Relaxed structures from a DFT study of an adlayer of CH3CH(CH2)CH3 on Al/Ir-terminated IrAl(110)

They can include metastable forms and reference structures, such as a clean host or a free molecule. Learned potentials proposed many of the starting structures, and made any amorphous part.

A slab (Al32C20H45Ir32), relaxed in rev-vdW-DF2 with the first 32 atoms held:
129
Lattice="10.4141 0 0 -3.4714 9.8185 0 0 0 27.5" pbc="T T F"
Ir 0.868 1.227 6
Al 3.471 1.227 6
Ir 6.075 1.227 6
Al 8.678 1.227 6
Al 0 3.682 6
Ir 2.603 3.682 6
Al 5.207 3.682 6
Ir 7.81 3.682 6
Ir -0.868 6.136 6
Al 1.736 6.136 6
Ir 4.339 6.136 6
Al 6.943 6.136 6
Al -1.736 8.591 6
Ir 0.868 8.591 6
Al 3.471 8.591 6
Ir 6.075 8.591 6
Al 0 0 8.126
Ir 2.603 0 8.126
Al 5.207 0 8.126
Ir 7.81 0 8.126
Ir -0.868 2.455 8.126
Al 1.736 2.455 8.126
Ir 4.339 2.455 8.126
Al 6.943 2.455 8.126
Al -1.736 4.909 8.126
Ir 0.868 4.909 8.126
Al 3.471 4.909 8.126
Ir 6.075 4.909 8.126
Ir -2.603 7.364 8.126
Al 0 7.364 8.126
Ir 2.603 7.364 8.126
Al 5.207 7.364 8.126
Ir 0.887 1.215 10.206
Ir 6.07 1.23 10.232
Ir 2.62 3.672 10.206
Ir 7.79 3.688 10.209
Ir -0.835 6.113 10.193
Ir 4.353 6.128 10.206
Ir 0.848 8.61 10.207
Ir 6.052 8.604 10.19
Al 8.668 1.226 10.297
Al 0.002 3.673 10.275
Al 1.74 6.138 10.284
Al 6.954 6.131 10.265
Al -1.728 8.585 10.261
Al 3.464 8.596 10.287
Al 3.481 1.231 10.359
Al 5.212 3.679 10.35
Ir -2.601 7.377 12.23
Ir -0.832 2.438 12.289
Ir 2.631 7.345 12.286
Al 5.194 0 12.425
Al 1.77 2.457 12.405
Al 6.951 2.464 12.435
Al -1.702 4.923 12.438
Ir 0.854 4.905 12.396
Al 3.477 4.895 12.4
Ir 6.178 4.955 12.394
Al 0.006 7.341 12.446
Al 5.23 7.361 12.417
Ir -0.881 9.731 12.422
Ir 4.317 9.807 12.438
Al 6.932 9.799 12.387
Ir 4.316 2.507 12.506
H -0.689 2.636 14.444
C 5.692 5.686 14.401
H 5.252 6.714 14.449
C 2.139 0.156 14.528
H 2.715 7.614 14.507
H 1.458 1.013 14.645
C 1.156 4.815 14.555
C 4.663 9.674 14.613
C 4.65 2.371 14.71
H 4.86 5.061 14.745
H 4.927 1.313 14.785
H 1.986 4.127 14.759
H 1.515 5.815 14.831
H 5.49 8.977 14.844
H 3.104 0.49 14.919
H 8.517 0.852 14.871
H 5.579 2.925 14.871
H 7.677 6.204 15.03
H -0.297 7.4 14.971
H -2.663 8.313 14.952
H 7.582 3.695 15.122
H -0.885 5.021 15.192
H 6.123 0.191 15.29
C -0.319 2.957 15.459
C 0.004 4.439 15.49
C 6.799 5.705 15.478
C 3.01 7.924 15.547
C -1.851 8.869 15.459
C 3.5 9.362 15.565
H 0.585 2.371 15.676
H 2.684 2.366 15.684
C -0.76 7.885 15.849
C 3.724 2.618 15.94
H 3.39 4.82 15.919
H 3.784 7.22 15.886
C 7.238 4.327 15.955
H 9.326 2.667 16.188
H 2.125 7.792 16.187
H 6.127 7.567 16.414
H 0.042 8.404 16.4
H 0.126 0.263 16.512
H 6.43 3.793 16.469
H -1.149 7.09 16.5
C 3.722 4.011 16.578
H 4.158 0.608 16.748
H 8.057 4.426 16.677
C 6.359 6.532 16.694
C -2.419 9.529 16.73
C 0.346 4.809 16.949
H 4.716 4.264 16.961
H 0.795 5.81 17.026
C 3.907 9.741 17.001
H 1.779 0.424 17.148
H 7.643 0.99 17.069
C 4.181 1.661 17.06
H 5.463 6.106 17.17
H 4.781 9.155 17.329
H 5.216 1.895 17.356
H 3.047 4.009 17.446
H 1.055 4.085 17.373
H 7.155 6.557 17.456
H -2.642 8.789 17.511
H -0.553 4.789 17.585
H 3.087 9.548 17.71
H 3.547 1.768 17.956

A slab (Al32C20H45Ir32), relaxed in rev-vdW-DF2 with the first 32 atoms held:
129
Lattice="10.4141 0 0 -3.4714 9.8185 0 0 0 27.5" pbc="T T F"
Ir 0.868 1.227 6
Al 3.471 1.227 6
Ir 6.075 1.227 6
Al 8.678 1.227 6
Al 0 3.682 6
Ir 2.603 3.682 6
Al 5.207 3.682 6
Ir 7.81 3.682 6
Ir -0.868 6.136 6
Al 1.736 6.136 6
Ir 4.339 6.136 6
Al 6.943 6.136 6
Al -1.736 8.591 6
Ir 0.868 8.591 6
Al 3.471 8.591 6
Ir 6.075 8.591 6
Al 0 0 8.126
Ir 2.603 0 8.126
Al 5.207 0 8.126
Ir 7.81 0 8.126
Ir -0.868 2.455 8.126
Al 1.736 2.455 8.126
Ir 4.339 2.455 8.126
Al 6.943 2.455 8.126
Al -1.736 4.909 8.126
Ir 0.868 4.909 8.126
Al 3.471 4.909 8.126
Ir 6.075 4.909 8.126
Ir -2.603 7.364 8.126
Al 0 7.364 8.126
Ir 2.603 7.364 8.126
Al 5.207 7.364 8.126
Ir 0.862 1.231 10.235
Ir 6.087 1.219 10.208
Ir 2.58 3.688 10.209
Ir 7.826 3.674 10.207
Ir -0.853 6.126 10.206
Ir 4.371 6.114 10.191
Ir 0.842 8.605 10.19
Ir 6.06 8.609 10.208
Al 3.459 1.227 10.297
Al 5.206 3.675 10.273
Al 1.743 6.128 10.263
Al 6.948 6.139 10.283
Al -1.742 8.596 10.289
Al 3.48 8.586 10.255
Al 8.685 1.229 10.359
Al 0.002 3.676 10.355
Ir 2.602 7.371 12.221
Ir 4.368 2.444 12.287
Ir -2.57 7.341 12.288
Al 1.736 2.461 12.441
Al 6.974 2.462 12.392
Al -1.727 4.891 12.405
Al 3.504 4.925 12.435
Ir 6.063 4.907 12.395
Ir 0.969 4.951 12.401
Al 5.217 7.335 12.436
Al 0.026 7.36 12.42
Ir 4.321 9.708 12.393
Ir -0.882 9.806 12.445
Al 1.729 9.8 12.394
Al 6.925 9.811 12.431
Ir 9.514 2.491 12.516
C 6.992 0.161 14.411
H 6.061 0.767 14.433
H 4.487 2.655 14.433
C 0.503 5.66 14.417
H 0.077 6.692 14.478
H -2.481 7.595 14.518
C 6.316 4.862 14.561
C -0.595 9.713 14.627
C -0.672 2.271 14.731
H -0.332 5.034 14.745
H 7.748 0.831 14.834
H 9.789 1.175 14.784
H 7.163 4.202 14.774
H 6.641 5.874 14.834
H 3.236 0.9 14.883
H 0.343 2.623 14.945
H 4.849 7.428 14.885
H 0.236 9.03 14.879
H 2.503 8.175 15
H 2.333 3.614 15.105
H 2.503 6.115 15.064
H 4.268 5.021 15.197
H 0.837 0.182 15.259
C 4.88 2.967 15.443
C 3.273 8.851 15.421
C 5.17 4.455 15.489
C 1.606 5.637 15.496
H 5.801 2.395 15.62
C -2.2 7.928 15.554
C -1.771 9.384 15.559
H 7.787 2.447 15.693
C 4.502 8.019 15.75
C 8.84 2.649 15.946
C 1.992 4.234 15.948
H 8.608 4.863 15.854
H -1.394 7.264 15.899
H 5.341 8.659 16.064
H 4.138 2.646 16.188
H 7.337 7.76 16.198
H 1.154 3.716 16.426
H 5.214 0.144 16.534
C 8.898 4.059 16.539
H 0.941 7.493 16.453
H 4.289 7.312 16.565
H 2.798 4.285 16.691
C 1.192 6.46 16.726
C 2.721 9.491 16.71
H 9.167 0.649 16.824
H -0.517 4.278 16.924
C 5.5 4.821 16.952
H 5.95 5.821 17.035
C -1.399 9.792 16.997
H 6.877 0.452 17.076
H 2.309 1.048 17.056
C 9.233 1.708 17.104
H 0.315 6.029 17.229
H -0.517 9.231 17.346
H -0.141 1.904 17.411
H 6.207 4.096 17.382
H 8.215 4.114 17.399
H 2.012 6.492 17.462
H 2.603 8.751 17.515
H 4.596 4.799 17.581
H -2.226 9.587 17.694
H 8.59 1.873 17.984

A slab (Al32C24H54Ir32), relaxed in rev-vdW-DF2 with the first 32 atoms held:
142
Lattice="10.4141 0 0 -3.4714 9.8185 0 0 0 27.5" pbc="T T F"
Ir 0.868 1.227 6
Al 3.471 1.227 6
Ir 6.075 1.227 6
Al 8.678 1.227 6
Al 0 3.682 6
Ir 2.603 3.682 6
Al 5.207 3.682 6
Ir 7.81 3.682 6
Ir -0.868 6.136 6
Al 1.736 6.136 6
Ir 4.339 6.136 6
Al 6.943 6.136 6
Al -1.736 8.591 6
Ir 0.868 8.591 6
Al 3.471 8.591 6
Ir 6.075 8.591 6
Al 0 0 8.126
Ir 2.603 0 8.126
Al 5.207 0 8.126
Ir 7.81 0 8.126
Ir -0.868 2.455 8.126
Al 1.736 2.455 8.126
Ir 4.339 2.455 8.126
Al 6.943 2.455 8.126
Al -1.736 4.909 8.126
Ir 0.868 4.909 8.126
Al 3.471 4.909 8.126
Ir 6.075 4.909 8.126
Ir -2.603 7.364 8.126
Al 0 7.364 8.126
Ir 2.603 7.364 8.126
Al 5.207 7.364 8.126
Ir 0.871 1.228 10.235
Ir 6.056 1.237 10.227
Ir 2.609 3.666 10.21
Ir 7.825 3.666 10.203
Ir -0.857 6.129 10.2
Al 1.745 6.136 10.248
Ir 4.359 6.119 10.191
Al 6.953 6.137 10.247
Ir 0.843 8.611 10.203
Ir 6.058 8.611 10.201
Al 8.684 1.234 10.344
Al 0.01 3.671 10.338
Al 5.205 3.66 10.321
Al -1.734 8.597 10.288
Al 3.473 8.604 10.267
Al 3.466 1.224 10.368
Ir 2.64 7.356 12.242
Ir 6.144 4.901 12.348
Ir 0.978 4.953 12.348
Ir -2.578 7.321 12.264
Al 1.791 2.464 12.439
Al 6.999 2.455 12.397
Al -1.71 4.862 12.39
Al 3.513 4.871 12.392
Al 0.032 7.342 12.415
Al 5.223 7.346 12.377
Al 1.725 9.792 12.409
Ir 4.35 9.764 12.407
Al 6.931 9.809 12.395
Ir 4.349 2.445 12.508
Ir -0.815 2.484 12.515
Ir -0.877 9.711 12.482
C 0.383 5.696 14.328
H 7.567 7.418 14.284
C 7.14 0.322 14.448
C 5.667 5.062 14.43
H 0.037 6.755 14.426
H 2.375 7.28 14.42
H 4.594 4.872 14.521
H 6.051 0.218 14.57
H -0.509 5.13 14.623
C -1.354 9.787 14.648
H 7.314 1.388 14.653
C 4.539 2.253 14.739
C -0.293 2.534 14.696
H 6.179 8.863 14.659
H -2.441 9.694 14.739
H 4.29 1.201 14.844
H 0.367 1.668 14.818
H 5.628 2.321 14.831
H 0.356 3.41 14.752
H 2.356 0.999 14.906
H 6.112 4.166 14.869
H 5.333 7.087 14.936
H 8.122 5.917 15.084
H 3.54 6.106 15.064
H 1.294 8.848 15.111
H 7.816 4.022 15.217
C 7.416 6.737 15.178
H 1.898 4.547 15.295
C 5.986 6.267 15.283
C 2.575 6.569 15.263
C 1.461 5.545 15.413
H -0.942 7.816 15.38
H 3.959 8.27 15.371
C 4.281 9.294 15.571
C 5.787 9.262 15.601
C -0.785 8.843 15.727
H 9.705 0.416 15.752
H 8.45 1.762 15.805
H 1.833 2.695 15.793
H 3.976 4.071 15.828
C 9.193 2.547 15.929
C 4.002 2.991 16
H 7.695 7.333 16.047
C 0.686 9.007 16.008
C 8.399 3.813 16.119
H 2.682 7.176 16.168
H -1.388 4.682 16.338
H 4.359 0.191 16.397
H 6.121 8.618 16.419
C 2.631 2.62 16.535
C 0.894 5.637 16.842
C 5.655 6.025 16.771
H 1.014 8.295 16.775
H 2.616 1.603 16.937
H 6.02 2.955 16.879
H 4.62 5.688 16.92
H 7.711 3.709 16.969
H 0.22 6.498 16.958
H -2.561 9.151 17.04
C 3.774 9.658 16.981
H 0.331 4.744 17.114
C -1.487 8.957 17.104
H 2.691 9.563 17.076
H 0.141 1.333 17.199
C 4.983 2.757 17.165
H 6.321 5.263 17.197
H 7.51 0.866 17.266
C -0.492 2.227 17.253
H 2.376 3.296 17.366
H 5.791 6.945 17.361
H 4.931 1.716 17.518
H 0.151 3.049 17.585
H 1.71 5.746 17.575
H -1.345 8.022 17.674
H 4.234 8.985 17.724
H -1.045 9.757 17.715
H 9.176 2.06 18.048
H 4.728 3.404 18.021

A slab (Al32C24H54Ir32), relaxed in rev-vdW-DF2 with the first 32 atoms held:
142
Lattice="10.4141 0 0 -3.4714 9.8185 0 0 0 27.5" pbc="T T F"
Ir 0.868 1.227 6
Al 3.471 1.227 6
Ir 6.075 1.227 6
Al 8.678 1.227 6
Al 0 3.682 6
Ir 2.603 3.682 6
Al 5.207 3.682 6
Ir 7.81 3.682 6
Ir -0.868 6.136 6
Al 1.736 6.136 6
Ir 4.339 6.136 6
Al 6.943 6.136 6
Al -1.736 8.591 6
Ir 0.868 8.591 6
Al 3.471 8.591 6
Ir 6.075 8.591 6
Al 0 0 8.126
Ir 2.603 0 8.126
Al 5.207 0 8.126
Ir 7.81 0 8.126
Ir -0.868 2.455 8.126
Al 1.736 2.455 8.126
Ir 4.339 2.455 8.126
Al 6.943 2.455 8.126
Al -1.736 4.909 8.126
Ir 0.868 4.909 8.126
Al 3.471 4.909 8.126
Ir 6.075 4.909 8.126
Ir -2.603 7.364 8.126
Al 0 7.364 8.126
Ir 2.603 7.364 8.126
Al 5.207 7.364 8.126
Ir 0.863 1.232 10.228
Ir 6.07 1.232 10.228
Ir 2.592 3.677 10.212
Ir 7.799 3.677 10.212
Ir -0.849 6.122 10.187
Ir 4.358 6.122 10.187
Ir 0.853 8.608 10.193
Ir 6.059 8.608 10.193
Al 8.688 1.235 10.35
Al -0.001 3.664 10.347
Al 5.206 3.664 10.347
Al 1.739 6.132 10.256
Al 6.946 6.132 10.256
Al -1.732 8.598 10.267
Al 3.475 8.598 10.267
Al 3.481 1.235 10.35
Ir -2.56 7.343 12.239
Ir 2.647 7.343 12.239
Al -1.675 4.877 12.347
Al 3.532 4.878 12.348
Al 1.744 2.443 12.421
Al 6.951 2.443 12.421
Ir 0.979 4.954 12.382
Ir 6.186 4.954 12.382
Al 0.047 7.339 12.407
Al 5.254 7.339 12.407
Ir -0.844 9.715 12.419
Ir 4.363 9.715 12.419
Al -3.461 9.801 12.432
Al 1.746 9.801 12.432
Ir -0.83 2.412 12.464
Ir 4.377 2.412 12.465
H 2.382 2.928 14.443
H 7.588 2.927 14.442
C 3.486 3.052 14.431
C 8.692 3.052 14.429
C 0.527 5.662 14.437
C 5.734 5.663 14.436
H -2.185 6.657 14.448
H 3.02 6.66 14.45
C 2.15 0.006 14.537
C 7.357 0.006 14.537
H 3.556 4.151 14.506
H 8.762 4.151 14.505
H 0.141 6.703 14.513
H 5.349 6.704 14.514
H -0.335 5.059 14.729
H 4.871 5.061 14.728
H -2.391 9.657 14.665
H 2.817 9.655 14.664
H 2.303 1.054 14.78
H 7.508 1.055 14.779
H 1.272 8.468 14.786
H 6.479 8.471 14.786
H 0.665 1.897 15.035
H 5.872 1.896 15.038
H -0.935 7.933 15.438
H 4.272 7.934 15.44
H 1.918 4.486 15.517
H 7.124 4.485 15.515
C 2.738 6.429 15.506
C 7.946 6.427 15.504
H 4.719 0.199 15.637
H 9.929 0.197 15.645
C 1.546 5.511 15.571
C 6.753 5.51 15.57
C -0.656 8.972 15.621
C 0.847 9.005 15.646
C 4.551 8.973 15.622
C 6.054 9.005 15.648
H 3.568 1.466 15.832
H 8.777 1.466 15.828
C 3.956 2.481 15.786
C 9.164 2.481 15.784
C 0.246 2.393 15.914
C 5.452 2.392 15.917
H 0.685 3.386 15.98
H 5.891 3.385 15.983
H -1.596 5.99 16.004
H 3.611 5.991 16.004
H 2.531 7.373 16.002
H 7.738 7.372 15.999
H 1.209 8.523 16.562
H 6.415 8.518 16.562
H 0.535 1.827 16.813
H 5.741 1.826 16.816
C 3.382 3.181 17.032
C 8.589 3.179 17.03
H 3.584 4.259 17.043
H 8.792 4.257 17.043
C 0.91 5.696 16.965
C 6.117 5.695 16.964
H 0.389 6.661 17.041
H 5.597 6.661 17.04
C -1.169 9.335 17.032
C 4.039 9.338 17.032
H 2.303 3.041 17.14
H 7.51 3.039 17.138
H -2.26 9.408 17.085
H 2.947 9.414 17.085
H 0.191 4.907 17.213
H 5.398 4.907 17.213
H 2.714 0.478 17.375
H 7.924 0.48 17.375
H 1.692 5.681 17.741
H 6.901 5.68 17.74
H -0.847 8.569 17.757
H 4.359 8.571 17.758
H 9.065 2.749 17.928
H 3.858 2.753 17.93

A slab (Al32C24H54Ir32), relaxed in rev-vdW-DF2 with the first 32 atoms held:
142
Lattice="10.4141 0 0 -3.4714 9.8185 0 0 0 27.5" pbc="T T F"
Ir 0.868 1.227 6
Al 3.471 1.227 6
Ir 6.075 1.227 6
Al 8.678 1.227 6
Al 0 3.682 6
Ir 2.603 3.682 6
Al 5.207 3.682 6
Ir 7.81 3.682 6
Ir -0.868 6.136 6
Al 1.736 6.136 6
Ir 4.339 6.136 6
Al 6.943 6.136 6
Al -1.736 8.591 6
Ir 0.868 8.591 6
Al 3.471 8.591 6
Ir 6.075 8.591 6
Al 0 0 8.126
Ir 2.603 0 8.126
Al 5.207 0 8.126
Ir 7.81 0 8.126
Ir -0.868 2.455 8.126
Al 1.736 2.455 8.126
Ir 4.339 2.455 8.126
Al 6.943 2.455 8.126
Al -1.736 4.909 8.126
Ir 0.868 4.909 8.126
Al 3.471 4.909 8.126
Ir 6.075 4.909 8.126
Ir -2.603 7.364 8.126
Al 0 7.364 8.126
Ir 2.603 7.364 8.126
Al 5.207 7.364 8.126
Ir 0.87 1.228 10.229
Ir 6.069 1.234 10.227
Ir 2.592 3.677 10.205
Ir 7.823 3.667 10.218
Ir -0.859 6.124 10.197
Al 1.741 6.138 10.249
Ir 4.366 6.116 10.184
Ir 0.844 8.611 10.199
Ir 6.06 8.611 10.199
Al 3.481 1.227 10.35
Al 5.203 3.651 10.324
Al 6.952 6.135 10.252
Al -1.734 8.593 10.28
Al 3.477 8.604 10.262
Al 8.687 1.237 10.36
Al 0 3.671 10.35
Ir 2.63 7.375 12.228
Ir -2.575 7.319 12.259
Al 1.785 2.449 12.391
Ir 4.393 2.393 12.448
Al 6.981 2.443 12.434
Al -1.709 4.864 12.399
Al 3.518 4.892 12.354
Ir 6.109 4.926 12.37
Ir 0.986 4.952 12.36
Al 0.034 7.337 12.405
Al 5.224 7.342 12.395
Ir 4.363 9.748 12.415
Al 1.741 9.807 12.449
Al 6.936 9.807 12.402
Ir -0.815 2.483 12.546
Ir -0.878 9.716 12.451
H 7.732 7.272 14.324
H 2.414 2.662 14.44
C 3.497 2.931 14.411
C 0.444 5.665 14.383
C 7.249 0.282 14.491
H 3.411 4.023 14.498
C 5.937 4.946 14.51
H 0.123 6.728 14.454
H 2.58 7.11 14.528
H 6.161 0.308 14.628
C -1.31 9.709 14.605
H 7.57 1.314 14.663
C -0.224 2.499 14.746
H -0.464 5.114 14.664
H 1.333 8.63 14.705
H 6.249 8.698 14.662
H -2.367 9.452 14.725
H 0.46 1.646 14.82
H 0.408 3.388 14.792
H 6.63 4.163 14.803
H 4.965 4.534 14.752
H 2.233 0.935 14.914
H 3.588 5.73 14.954
H 5.448 6.943 15.025
H 8.305 5.922 15.336
C 2.736 6.324 15.299
C 7.556 6.713 15.291
H 4.033 8.179 15.348
H 6.132 2.313 15.364
C 6.154 6.17 15.372
H -0.88 7.796 15.439
H 8.026 4.066 15.475
H 1.771 4.44 15.508
C 1.476 5.494 15.513
H 9.77 0.359 15.596
C 4.367 9.194 15.578
C 5.877 9.181 15.57
H 3.774 1.306 15.698
C -0.6 8.832 15.654
C 0.906 8.861 15.691
C 3.987 2.37 15.769
H 8.556 1.697 15.913
H 4.771 0.006 16.012
C 9.323 2.462 16.027
H 7.759 7.421 16.096
C 5.441 2.492 16.19
H 3.057 6.818 16.224
C 8.574 3.729 16.354
H 1.282 8.116 16.399
H 6.261 8.638 16.44
H 5.655 3.471 16.621
H -1.183 4.539 16.678
H 2.067 2.753 16.75
C 3.135 2.914 16.922
C 0.882 5.762 16.925
C 5.823 5.924 16.86
H 0 6.418 16.898
H 5.65 1.747 16.974
H 4.83 5.476 16.994
C 3.905 9.495 17.021
H 0.385 1.217 17.124
H 3.304 3.992 17.071
H -2.211 9.109 17.143
C -1.115 9.148 17.071
H 7.85 3.547 17.162
H 2.823 9.415 17.156
C -0.286 2.069 17.283
H 6.565 5.265 17.333
H 2.672 0.334 17.389
H 7.681 0.677 17.357
H 0.579 4.828 17.41
H 5.836 6.875 17.416
H 0.321 2.909 17.646
H 1.624 6.229 17.59
H 4.374 8.769 17.706
H -0.706 8.428 17.8
H 3.406 2.412 17.866
H 9.435 1.803 18.099

A slab (Al32C24H54Ir32), relaxed in rev-vdW-DF2 with the first 32 atoms held:
142
Lattice="10.4141 0 0 -3.4714 9.8185 0 0 0 27.5" pbc="T T F"
Ir 0.868 1.227 6
Al 3.471 1.227 6
Ir 6.075 1.227 6
Al 8.678 1.227 6
Al 0 3.682 6
Ir 2.603 3.682 6
Al 5.207 3.682 6
Ir 7.81 3.682 6
Ir -0.868 6.136 6
Al 1.736 6.136 6
Ir 4.339 6.136 6
Al 6.943 6.136 6
Al -1.736 8.591 6
Ir 0.868 8.591 6
Al 3.471 8.591 6
Ir 6.075 8.591 6
Al 0 0 8.126
Ir 2.603 0 8.126
Al 5.207 0 8.126
Ir 7.81 0 8.126
Ir -0.868 2.455 8.126
Al 1.736 2.455 8.126
Ir 4.339 2.455 8.126
Al 6.943 2.455 8.126
Al -1.736 4.909 8.126
Ir 0.868 4.909 8.126
Al 3.471 4.909 8.126
Ir 6.075 4.909 8.126
Ir -2.603 7.364 8.126
Al 0 7.364 8.126
Ir 2.603 7.364 8.126
Al 5.207 7.364 8.126
Ir 0.881 1.222 10.217
Ir 6.066 1.231 10.238
Ir 2.598 3.676 10.208
Ir 7.815 3.67 10.212
Ir -0.859 6.129 10.195
Al 1.747 6.141 10.248
Ir 4.371 6.115 10.191
Ir 0.848 8.612 10.199
Ir 6.054 8.605 10.197
Al 0.007 3.683 10.32
Al 5.203 3.652 10.345
Al 6.948 6.13 10.258
Al -1.736 8.59 10.273
Al 3.479 8.605 10.273
Al 3.481 1.232 10.356
Al 8.681 1.234 10.352
Ir 2.636 7.377 12.233
Ir 0.992 4.962 12.347
Ir -2.582 7.319 12.256
Al 6.962 2.445 12.443
Ir -0.841 2.498 12.443
Al 1.756 2.456 12.395
Al -1.714 4.868 12.383
Al 3.521 4.9 12.367
Ir 6.107 4.935 12.405
Al 0.032 7.341 12.398
Al 5.224 7.355 12.434
Ir -0.893 9.716 12.436
Al 6.934 9.788 12.37
Ir 4.367 2.396 12.483
Al 1.73 9.806 12.45
Ir 4.372 9.764 12.452
C 0.448 5.741 14.33
H 0.13 6.809 14.397
H 7.845 7.153 14.362
C -0.28 1.998 14.52
H 2.357 2.757 14.472
C 3.45 2.98 14.46
H 3.407 4.08 14.492
C 7.396 0.292 14.587
H 9.54 1.099 14.633
H 0.759 1.656 14.567
C 5.96 4.94 14.557
H -0.472 5.209 14.604
H 2.666 7.128 14.571
H 1.376 8.61 14.648
C -1.274 9.682 14.593
H 6.31 0.326 14.687
H -2.331 9.448 14.744
H 7.73 1.318 14.779
H 6.6 4.114 14.85
H 4.958 4.592 14.788
H 2.31 0.912 14.869
H 6.403 8.791 14.948
H 8.228 3.873 15.046
H 3.607 5.774 15.192
H 5.542 6.933 15.151
H 5.974 2.138 15.344
C 6.241 6.134 15.448
C 2.719 6.383 15.392
C 7.65 6.655 15.355
H 1.746 4.505 15.452
C 1.444 5.556 15.487
H -2.031 5.853 15.459
H -0.771 7.796 15.477
H 4.06 8.189 15.479
H 0.229 3.724 15.616
C -0.528 8.851 15.64
C 0.968 8.986 15.598
H 4.751 0.205 15.704
C 4.422 9.193 15.718
C -0.44 2.881 15.764
H 3.534 1.46 15.921
C 3.897 2.486 15.865
C 5.919 9.094 15.885
C 8.581 3.409 15.973
H -2.563 7.398 16.129
H 9.831 0.211 16.215
C 5.372 2.44 16.206
H 7.889 2.602 16.239
H 2.913 6.921 16.329
H 1.441 8.416 16.402
H 5.734 3.404 16.563
H 6.152 8.354 16.655
H 8.537 4.149 16.786
H 2.107 3.216 16.919
C 0.78 5.781 16.862
C 5.966 5.823 16.936
H 0.888 1.588 16.991
H 5.539 1.72 17.019
C 3.193 3.235 17.004
H -0.14 5.196 16.986
H 0.519 6.833 17.02
C -0.006 2.215 17.09
H 3.512 4.284 17.051
H 4.93 5.508 17.108
H -2.117 9.164 17.143
C -1.022 9.184 17.064
C 3.875 9.569 17.112
H 2.785 9.581 17.175
H 6.631 5.031 17.309
H 2.785 0.364 17.386
H 7.707 0.742 17.423
H 9.605 1.596 17.512
H 6.148 6.709 17.564
H 1.475 5.49 17.666
H 0.207 2.995 17.839
H -0.619 8.46 17.792
H 4.245 8.843 17.855
H 3.46 2.77 17.969

A slab (Al32C28H63Ir32), relaxed in rev-vdW-DF2 with the first 32 atoms held:
155
Lattice="10.4141 0 0 -3.4714 9.8185 0 0 0 27.5" pbc="T T F"
Ir 0.868 1.227 6
Al 3.471 1.227 6
Ir 6.075 1.227 6
Al 8.678 1.227 6
Al 0 3.682 6
Ir 2.603 3.682 6
Al 5.207 3.682 6
Ir 7.81 3.682 6
Ir -0.868 6.136 6
Al 1.736 6.136 6
Ir 4.339 6.136 6
Al 6.943 6.136 6
Al -1.736 8.591 6
Ir 0.868 8.591 6
Al 3.471 8.591 6
Ir 6.075 8.591 6
Al 0 0 8.126
Ir 2.603 0 8.126
Al 5.207 0 8.126
Ir 7.81 0 8.126
Ir -0.868 2.455 8.126
Al 1.736 2.455 8.126
Ir 4.339 2.455 8.126
Al 6.943 2.455 8.126
Al -1.736 4.909 8.126
Ir 0.868 4.909 8.126
Al 3.471 4.909 8.126
Ir 6.075 4.909 8.126
Ir -2.603 7.364 8.126
Al 0 7.364 8.126
Ir 2.603 7.364 8.126
Al 5.207 7.364 8.126
Ir 0.842 1.234 10.189
Al 3.487 1.2 10.248
Ir 6.065 1.231 10.198
Ir 2.612 3.69 10.182
Ir 7.788 3.705 10.197
Ir -0.855 6.119 10.22
Ir 4.371 6.129 10.204
Ir 0.858 8.589 10.197
Ir 6.1 8.557 10.202
Al 8.654 1.203 10.262
Al -0.007 3.68 10.293
Al 5.224 3.703 10.297
Al 1.753 6.158 10.278
Al -1.74 8.565 10.325
Al 3.472 8.587 10.299
Al 6.921 6.144 10.394
Al 1.736 2.459 12.227
Ir 2.714 0.035 12.301
Ir 4.413 2.38 12.271
Ir 9.5 2.384 12.325
Al 8.685 4.881 12.35
Al 3.502 4.954 12.338
Ir 2.649 7.391 12.317
Al 6.937 9.743 12.322
Ir 4.327 9.775 12.301
Al 6.961 2.42 12.415
Ir 0.92 4.898 12.377
Al 0.025 7.401 12.361
Ir 6.058 4.827 12.506
Ir 7.761 7.323 12.459
Al 1.72 9.81 13.278
Al 5.354 7.389 13.463
H 1.281 2.084 13.936
C 1.88 1.128 14.021
H 4.574 2.281 14.073
H 8.369 0.254 14.323
C -1.772 6.477 14.331
H -0.675 6.506 14.282
H 2.311 7.238 14.339
H 1.055 0.512 14.365
C 8.803 2.717 14.397
H 3.067 3.448 14.398
H 8.402 5.395 14.423
C 0.926 4.677 14.538
H 7.708 2.652 14.556
H 9.044 3.755 14.635
C 3.673 2.604 14.737
H 1.053 3.612 14.764
C 5.822 4.771 14.805
H 4.744 4.941 14.828
H -0.095 4.893 14.869
H -2.758 8.905 14.926
H 6.28 5.735 15.021
H -1.008 8.768 14.983
H 6.405 1.089 15.097
H 0.112 1.749 15.14
H 0.719 7.33 15.144
C 2.83 1.439 15.153
C 5.725 0.244 15.307
C 8.874 0.415 15.316
H 3.477 0.573 15.291
H 2.875 5.181 15.312
C 1.74 6.956 15.273
C 9.476 1.787 15.406
H 4.092 6.594 15.397
H 2.931 9.21 15.38
H 6.115 9.422 15.432
C 1.822 5.464 15.49
C 4.774 7.447 15.502
H 4.115 8.313 15.457
C -1.93 8.556 15.539
H 4.28 2.969 15.55
C -2.112 7.089 15.691
H 6.196 2.812 15.773
H 7.25 6.896 15.906
H 8.1 0.287 16.07
C 6.11 3.871 16.055
H 2.21 7.512 16.083
H 8.264 4.185 16.228
H 1.521 2.676 16.381
C 2.164 1.8 16.486
H -1.907 9.081 16.496
C 5.18 0.521 16.743
H 4.585 1.433 16.686
H 0.058 8.919 16.711
H 4.02 4.256 16.777
C 7.354 4.275 16.814
H -0.26 7.072 16.832
H 1.552 0.986 16.882
C 9.491 2.162 16.9
C -1.256 6.634 16.879
H 0.52 4.599 17.035
C 1.489 5.098 16.966
H -1.13 5.559 16.967
H 5.898 6.418 17.028
C 5.261 7.307 16.987
H -0.5 3.152 17.094
H 7.248 5.309 17.145
C 5.012 3.998 17.156
H 6.905 8.794 17.18
H 2.912 2.043 17.252
H 8.503 2.119 17.35
H -0.307 1.428 17.436
H 2.226 4.413 17.4
C 0.822 9.284 17.391
H 6.842 1.732 17.47
H 1.438 5.98 17.617
H 3.495 6.146 17.569
H 4.932 3.068 17.736
H 7.466 3.682 17.731
H 1.403 8.42 17.745
C 6.037 8.416 17.714
C 6.279 0.844 17.759
H -1.719 6.995 17.814
H 6.984 0.013 17.884
H 5.285 4.779 17.874
C 4.069 7.006 17.907
H 3.391 7.868 17.968
H 5.397 9.275 17.953
H 0.315 9.707 18.274
H 5.832 1.041 18.748
H 6.393 8.012 18.677
H 4.415 6.796 18.934
